Relaxed crystal structures

CdInAsS (R3m), relaxed in HSE06:
{"group": "R3m", "cell": {"a": 4.255, "c": 20.741}, "sites": [["Cd", "3a", 0, 0, 0], ["In", "3a", 0, 0, 0.4981], ["As", "3a", 0, 0, 0.8731], ["S", "3a", 0, 0, 0.3757]]}

AgCdInS3 (Cm), relaxed in HSE06:
{"group": "Cm", "cell": {"a": 13.735, "b": 4.104, "c": 5.923, "beta": 115.58}, "sites": [["Ag", "2a", 0, 0, 0], ["Cd", "2a", 0.3357, 0, 0.335], ["In", "2a", 0.6636, 0, 0.6492], ["S", "2a", 0.1684, 0, 0.9024], ["S", "2a", 0.5014, 0, 0.258], ["S", "2a", 0.8282, 0, 0.58]]}

AgCdInS3 (C2221), relaxed in HSE06:
{"group": "C222_1", "cell": {"a": 17.212, "b": 5.953, "c": 5.856}, "sites": [["Ag", "4a", 0.0839, 0, 0], ["In", "4a", 0.4182, 0, 0], ["Cd", "4a", 0.7478, 0, 0], ["S", "4b", 0, 0.7381, 0.25], ["S", "8c", 0.1652, 0.2558, 0.262]]}
